Relaxed surfaces of SiReAlAu3 (P21/m)

Miller indices refer to the conventional cell with roughly a = 9.4 Å, b = 3.1 Å, c = 19.3 Å, beta = 90.0°. A slab's termination, or an adsorbate's site, needn't be the most stable one. Unless it was free, the lattice is the bulk crystal's, which may come from another functional.

A (001) slab (6 Al, 18 Au, 6 Re and 6 Si atoms), relaxed in RPBE with the first 17 atoms held:
36
Lattice="3.1635 0 0 0 9.5132 0 0 0 32.4526" pbc="T T F"
Au 2.373 6.823 6.208
Au 2.373 2.06 6.326
Au 0.791 4.435 6.405
Au 0.791 9.166 6.611
Au 0.791 6.518 8.64
Au 0.791 1.739 8.768
Au 2.373 4.135 8.931
Au 2.373 8.848 9.285
Au 0.791 3.962 11.341
Au 0.791 7.119 11.32
Au 0.791 0.808 11.362
Al 2.373 2.387 12.84
Al 2.373 5.548 12.826
Al 2.373 8.714 12.832
Re 0.791 0.794 14.393
Re 0.791 3.964 14.397
Re 0.791 7.134 14.387
Si 2.373 8.721 15.55
Si 2.373 2.377 15.554
Si 2.373 5.55 15.551
Si 0.791 0.793 16.945
Si 0.791 3.964 16.946
Si 0.791 7.135 16.945
Re 2.373 2.378 18.104
Re 2.373 5.551 18.105
Re 2.373 8.72 18.105
Al 0.791 0.786 19.667
Al 0.791 3.972 19.668
Al 0.791 7.136 19.674
Au 2.373 2.379 21.141
Au 2.373 5.531 21.177
Au 2.373 8.741 21.175
Au 0.791 0.041 23.544
Au 0.791 4.731 23.55
Au 2.373 7.142 23.571
Au 2.373 2.386 23.902

A (001) slab (6 Al, 18 Au, 6 Re and 6 Si atoms), relaxed in RPBE with the first 19 atoms held:
36
Lattice="3.1635 0 0 0 9.5132 0 0 0 32.4526" pbc="T T F"
Au 2.373 2.392 6.041
Au 0.791 0.049 6.419
Au 0.791 4.736 6.4
Au 2.373 7.148 6.386
Au 2.373 2.378 8.8
Au 2.373 5.531 8.776
Au 2.373 8.737 8.787
Al 0.791 0.8 10.284
Al 0.791 3.965 10.278
Al 0.791 7.127 10.291
Re 2.373 2.379 11.838
Re 2.373 5.55 11.848
Re 2.373 8.72 11.844
Si 0.791 0.792 13.004
Si 0.791 3.964 13.004
Si 0.791 7.136 13.009
Si 2.373 2.378 14.395
Si 2.373 5.549 14.4
Si 2.373 8.721 14.4
Re 0.791 0.796 15.554
Re 0.791 3.964 15.557
Re 0.791 7.131 15.563
Al 2.373 2.401 17.115
Al 2.373 5.532 17.135
Al 2.373 8.716 17.103
Au 0.791 0.802 18.559
Au 0.791 7.133 18.603
Au 0.791 3.954 18.657
Au 2.373 8.915 20.665
Au 0.791 1.815 21.132
Au 2.373 4.217 21.055
Au 0.791 6.6 21.297
Au 0.791 9.317 23.336
Au 2.373 2.21 23.585
Au 0.791 4.588 23.571
Au 2.373 6.978 23.729

A (001) slab with CO2H added as an adsorbate (12 Al, 36 Au, 1 C, 1 H, 2 O, 12 Re and 12 Si atoms), relaxed in RPBE with the first 34 atoms held:
76
Lattice="6.327 0 0 0 9.5132 0 0 0 32.4526" pbc="T T F"
Au 2.373 6.823 6.208
Au 5.536 6.823 6.208
Au 2.373 2.06 6.326
Au 5.536 2.06 6.326
Au 0.791 4.435 6.405
Au 3.954 4.435 6.405
Au 0.791 9.166 6.611
Au 3.954 9.166 6.611
Au 0.791 6.518 8.64
Au 3.954 6.518 8.64
Au 0.791 1.739 8.768
Au 3.954 1.739 8.768
Au 2.373 4.135 8.931
Au 5.536 4.135 8.931
Au 2.373 8.848 9.285
Au 5.536 8.848 9.285
Au 0.791 3.962 11.341
Au 3.954 3.962 11.341
Au 0.791 7.119 11.32
Au 3.954 7.119 11.32
Au 0.791 0.808 11.362
Au 3.954 0.808 11.362
Al 2.373 2.387 12.84
Al 5.536 2.387 12.84
Al 2.373 5.548 12.826
Al 5.536 5.548 12.826
Al 2.373 8.714 12.832
Al 5.536 8.714 12.832
Re 0.791 0.794 14.393
Re 3.954 0.794 14.393
Re 0.791 3.964 14.397
Re 3.954 3.964 14.397
Re 0.791 7.134 14.387
Re 3.954 7.134 14.387
Si 2.373 2.378 15.559
Si 5.537 2.378 15.56
Si 2.373 5.548 15.555
Si 5.537 5.549 15.556
Si 2.373 8.721 15.551
Si 5.536 8.721 15.553
Si 0.789 0.792 16.948
Si 3.958 0.793 16.947
Si 0.789 7.136 16.945
Si 3.958 7.135 16.944
Si 0.792 3.964 16.955
Si 3.955 3.964 16.955
Re 2.374 2.374 18.114
Re 5.537 2.373 18.115
Re 2.374 5.554 18.111
Re 5.537 5.555 18.112
Re 2.374 8.72 18.093
Re 5.537 8.72 18.111
Al 0.819 0.77 19.675
Al 3.931 0.772 19.675
Al 0.8 3.965 19.673
Al 3.951 3.964 19.671
Al 0.819 7.158 19.672
Al 3.931 7.157 19.672
Au 5.539 2.365 21.147
Au 5.537 5.568 21.145
Au 5.537 8.72 21.13
Au 2.38 2.351 21.164
Au 2.381 5.576 21.16
Au 2.383 8.721 21.263
Au 0.797 1.555 23.476
Au 3.984 1.572 23.502
Au 2.389 3.968 23.545
Au 5.568 3.974 23.54
Au 0.804 6.389 23.467
Au 3.974 6.371 23.497
Au 5.539 8.725 23.846
Au 2.413 8.733 24.077
C 2.174 8.737 26.195
H 4.079 8.781 26.369
O 1.076 8.715 26.693
O 3.296 8.763 26.953

A (001) slab with CO2H added as an adsorbate (12 Al, 36 Au, 1 C, 1 H, 2 O, 12 Re and 12 Si atoms), relaxed in RPBE with the first 38 atoms held:
76
Lattice="6.327 0 0 0 9.5132 0 0 0 32.4526" pbc="T T F"
Au 2.373 2.392 6.041
Au 5.536 2.392 6.041
Au 0.791 0.049 6.419
Au 3.954 0.049 6.419
Au 0.791 4.736 6.4
Au 3.954 4.736 6.4
Au 2.373 7.148 6.386
Au 5.536 7.148 6.386
Au 2.373 2.378 8.8
Au 5.536 2.378 8.8
Au 2.373 5.531 8.776
Au 5.536 5.531 8.776
Au 2.373 8.737 8.787
Au 5.536 8.737 8.787
Al 0.791 0.8 10.284
Al 3.954 0.8 10.284
Al 0.791 3.965 10.278
Al 3.954 3.965 10.278
Al 0.791 7.127 10.291
Al 3.954 7.127 10.291
Re 2.373 2.379 11.838
Re 5.536 2.379 11.838
Re 2.373 5.55 11.848
Re 5.536 5.55 11.848
Re 2.373 8.72 11.844
Re 5.536 8.72 11.844
Si 0.791 0.792 13.004
Si 3.954 0.792 13.004
Si 0.791 3.964 13.004
Si 3.954 3.964 13.004
Si 0.791 7.136 13.009
Si 3.954 7.136 13.009
Si 2.373 2.378 14.395
Si 5.536 2.378 14.395
Si 2.373 5.549 14.4
Si 5.536 5.549 14.4
Si 2.373 8.721 14.4
Si 5.536 8.721 14.4
Re 0.791 0.788 15.561
Re 3.954 0.79 15.564
Re 0.791 3.965 15.555
Re 3.954 3.965 15.559
Re 0.791 7.137 15.563
Re 3.955 7.139 15.566
Al 2.372 2.37 17.099
Al 5.538 2.37 17.1
Al 2.381 5.575 17.115
Al 5.528 5.572 17.113
Al 2.373 8.701 17.14
Al 5.537 8.705 17.139
Au 0.793 0.8 18.624
Au 3.954 0.779 18.596
Au 0.793 3.968 18.55
Au 3.954 3.975 18.561
Au 0.786 7.121 18.657
Au 3.96 7.133 18.703
Au 2.406 2.62 20.668
Au 5.511 2.63 20.669
Au 0.803 5.022 21.096
Au 3.95 5.137 21.086
Au 2.278 7.48 21.097
Au 5.638 7.469 21.121
Au 3.963 0.268 21.271
Au 0.791 0.366 21.387
Au 0.796 2.998 23.271
Au 3.955 3.102 23.299
Au 5.573 5.435 23.541
Au 3.948 7.792 23.494
Au 2.341 5.433 23.56
Au 2.461 0.735 23.745
Au 5.454 0.733 23.734
Au 0.812 7.871 23.909
C 0.704 7.774 26.041
H 2.615 7.759 26.047
O 5.971 7.763 26.606
O 1.882 7.738 26.697

A (001) slab (12 Al, 36 Au, 12 Re and 12 Si atoms), relaxed in RPBE with the first 34 atoms held:
72
Lattice="6.327 0 0 0 9.5132 0 0 0 32.4526" pbc="T T F"
Au 2.373 6.823 6.208
Au 5.536 6.823 6.208
Au 2.373 2.06 6.326
Au 5.536 2.06 6.326
Au 0.791 4.435 6.405
Au 3.954 4.435 6.405
Au 0.791 9.166 6.611
Au 3.954 9.166 6.611
Au 0.791 6.518 8.64
Au 3.954 6.518 8.64
Au 0.791 1.739 8.768
Au 3.954 1.739 8.768
Au 2.373 4.135 8.931
Au 5.536 4.135 8.931
Au 2.373 8.848 9.285
Au 5.536 8.848 9.285
Au 0.791 3.962 11.341
Au 3.954 3.962 11.341
Au 0.791 7.119 11.32
Au 3.954 7.119 11.32
Au 0.791 0.808 11.362
Au 3.954 0.808 11.362
Al 2.373 2.387 12.84
Al 5.536 2.387 12.84
Al 2.373 5.548 12.826
Al 5.536 5.548 12.826
Al 2.373 8.714 12.832
Al 5.536 8.714 12.832
Re 0.791 0.794 14.393
Re 3.954 0.794 14.393
Re 0.791 3.964 14.397
Re 3.954 3.964 14.397
Re 0.791 7.134 14.387
Re 3.954 7.134 14.387
Si 2.373 2.377 15.558
Si 5.536 2.377 15.559
Si 2.373 5.549 15.554
Si 5.536 5.549 15.555
Si 2.373 8.721 15.553
Si 5.536 8.721 15.553
Si 0.791 0.793 16.948
Si 3.954 0.793 16.948
Si 0.791 7.135 16.946
Si 3.954 7.135 16.946
Si 0.791 3.964 16.951
Si 3.954 3.964 16.951
Re 2.373 2.378 18.111
Re 5.536 2.378 18.111
Re 2.373 5.55 18.108
Re 5.536 5.551 18.108
Re 2.373 8.72 18.102
Re 5.536 8.72 18.103
Al 0.791 0.801 19.673
Al 3.954 0.801 19.673
Al 0.79 3.964 19.682
Al 3.955 3.964 19.682
Al 0.791 7.126 19.671
Al 3.954 7.126 19.671
Au 2.372 8.72 21.148
Au 5.536 8.72 21.146
Au 2.372 2.36 21.184
Au 5.536 2.359 21.184
Au 2.372 5.568 21.183
Au 5.536 5.569 21.182
Au 0.789 1.552 23.554
Au 3.952 1.555 23.556
Au 2.369 3.967 23.571
Au 5.535 3.967 23.571
Au 0.789 6.382 23.55
Au 3.952 6.379 23.552
Au 2.372 8.724 23.906
Au 5.532 8.723 23.905

A (001) slab with CO2H added as an adsorbate (12 Al, 36 Au, 1 C, 1 H, 2 O, 12 Re and 12 Si atoms), relaxed in RPBE with the first 34 atoms held:
76
Lattice="6.327 0 0 0 9.5132 0 0 0 32.4526" pbc="T T F"
Au 2.373 6.823 6.208
Au 5.536 6.823 6.208
Au 2.373 2.06 6.326
Au 5.536 2.06 6.326
Au 0.791 4.435 6.405
Au 3.954 4.435 6.405
Au 0.791 9.166 6.611
Au 3.954 9.166 6.611
Au 0.791 6.518 8.64
Au 3.954 6.518 8.64
Au 0.791 1.739 8.768
Au 3.954 1.739 8.768
Au 2.373 4.135 8.931
Au 5.536 4.135 8.931
Au 2.373 8.848 9.285
Au 5.536 8.848 9.285
Au 0.791 3.962 11.341
Au 3.954 3.962 11.341
Au 0.791 7.119 11.32
Au 3.954 7.119 11.32
Au 0.791 0.808 11.362
Au 3.954 0.808 11.362
Al 2.373 2.387 12.84
Al 5.536 2.387 12.84
Al 2.373 5.548 12.826
Al 5.536 5.548 12.826
Al 2.373 8.714 12.832
Al 5.536 8.714 12.832
Re 0.791 0.794 14.393
Re 3.954 0.794 14.393
Re 0.791 3.964 14.397
Re 3.954 3.964 14.397
Re 0.791 7.134 14.387
Re 3.954 7.134 14.387
Si 2.373 2.376 15.558
Si 5.536 2.376 15.558
Si 2.372 5.55 15.554
Si 5.536 5.55 15.554
Si 2.373 8.722 15.553
Si 5.536 8.722 15.553
Si 0.791 0.792 16.948
Si 3.954 0.792 16.949
Si 0.791 3.965 16.95
Si 3.954 3.967 16.949
Si 0.791 7.133 16.945
Si 3.954 7.132 16.945
Re 2.372 2.381 18.111
Re 5.536 2.381 18.111
Re 2.371 5.55 18.117
Re 5.537 5.55 18.117
Re 2.373 8.716 18.106
Re 5.536 8.716 18.106
Al 0.791 0.793 19.658
Al 3.954 0.794 19.66
Al 0.791 3.99 19.677
Al 3.954 3.986 19.668
Al 0.791 7.11 19.672
Al 3.954 7.114 19.665
Au 2.372 2.389 21.143
Au 5.536 2.389 21.143
Au 2.372 8.71 21.132
Au 5.537 8.71 21.132
Au 2.381 5.55 21.206
Au 5.528 5.55 21.206
Au 3.954 3.231 23.442
Au 3.954 7.785 23.399
Au 2.465 0.757 23.538
Au 5.444 0.757 23.538
Au 0.791 3.054 23.486
Au 0.791 7.967 23.455
Au 2.269 5.515 23.885
Au 5.64 5.515 23.885
O 1.946 5.494 26.137
O 5.963 5.494 26.137
C 0.791 5.491 26.66
H 0.791 5.487 27.773

A (001) slab with CO2H added as an adsorbate (12 Al, 36 Au, 1 C, 1 H, 2 O, 12 Re and 12 Si atoms), relaxed in RPBE with the first 38 atoms held:
76
Lattice="6.327 0 0 0 9.5132 0 0 0 32.4526" pbc="T T F"
Au 2.373 2.392 6.041
Au 5.536 2.392 6.041
Au 0.791 0.049 6.419
Au 3.954 0.049 6.419
Au 0.791 4.736 6.4
Au 3.954 4.736 6.4
Au 2.373 7.148 6.386
Au 5.536 7.148 6.386
Au 2.373 2.378 8.8
Au 5.536 2.378 8.8
Au 2.373 5.531 8.776
Au 5.536 5.531 8.776
Au 2.373 8.737 8.787
Au 5.536 8.737 8.787
Al 0.791 0.8 10.284
Al 3.954 0.8 10.284
Al 0.791 3.965 10.278
Al 3.954 3.965 10.278
Al 0.791 7.127 10.291
Al 3.954 7.127 10.291
Re 2.373 2.379 11.838
Re 5.536 2.379 11.838
Re 2.373 5.55 11.848
Re 5.536 5.55 11.848
Re 2.373 8.72 11.844
Re 5.536 8.72 11.844
Si 0.791 0.792 13.004
Si 3.954 0.792 13.004
Si 0.791 3.964 13.004
Si 3.954 3.964 13.004
Si 0.791 7.136 13.009
Si 3.954 7.136 13.009
Si 2.373 2.378 14.395
Si 5.536 2.378 14.395
Si 2.373 5.549 14.4
Si 5.536 5.549 14.4
Si 2.373 8.721 14.4
Si 5.536 8.721 14.4
Re 0.791 0.79 15.563
Re 3.954 0.789 15.566
Re 0.791 3.959 15.555
Re 3.954 3.96 15.558
Re 0.791 7.142 15.565
Re 3.954 7.14 15.567
Al 2.381 2.358 17.109
Al 5.528 2.358 17.109
Al 2.369 5.571 17.1
Al 5.54 5.571 17.1
Al 2.376 8.721 17.14
Al 5.533 8.721 17.14
Au 0.791 3.97 18.539
Au 3.954 3.982 18.541
Au 0.791 0.792 18.638
Au 0.791 7.128 18.636
Au 3.954 7.133 18.636
Au 3.954 0.779 18.679
Au 2.376 2.693 20.621
Au 5.533 2.693 20.621
Au 0.791 5.202 21.048
Au 2.384 7.625 20.976
Au 5.525 7.625 20.976
Au 3.954 5.186 21.051
Au 0.791 0.44 21.432
Au 3.954 0.463 21.531
Au 0.791 2.993 23.128
Au 3.954 2.978 23.181
Au 0.791 7.683 23.442
Au 2.388 5.341 23.532
Au 5.521 5.341 23.532
Au 3.954 7.703 23.5
Au 2.363 0.608 23.893
Au 5.545 0.608 23.893
O 1.946 0.774 26.125
O 5.962 0.774 26.125
C 0.791 0.81 26.644
H 0.791 0.889 27.754
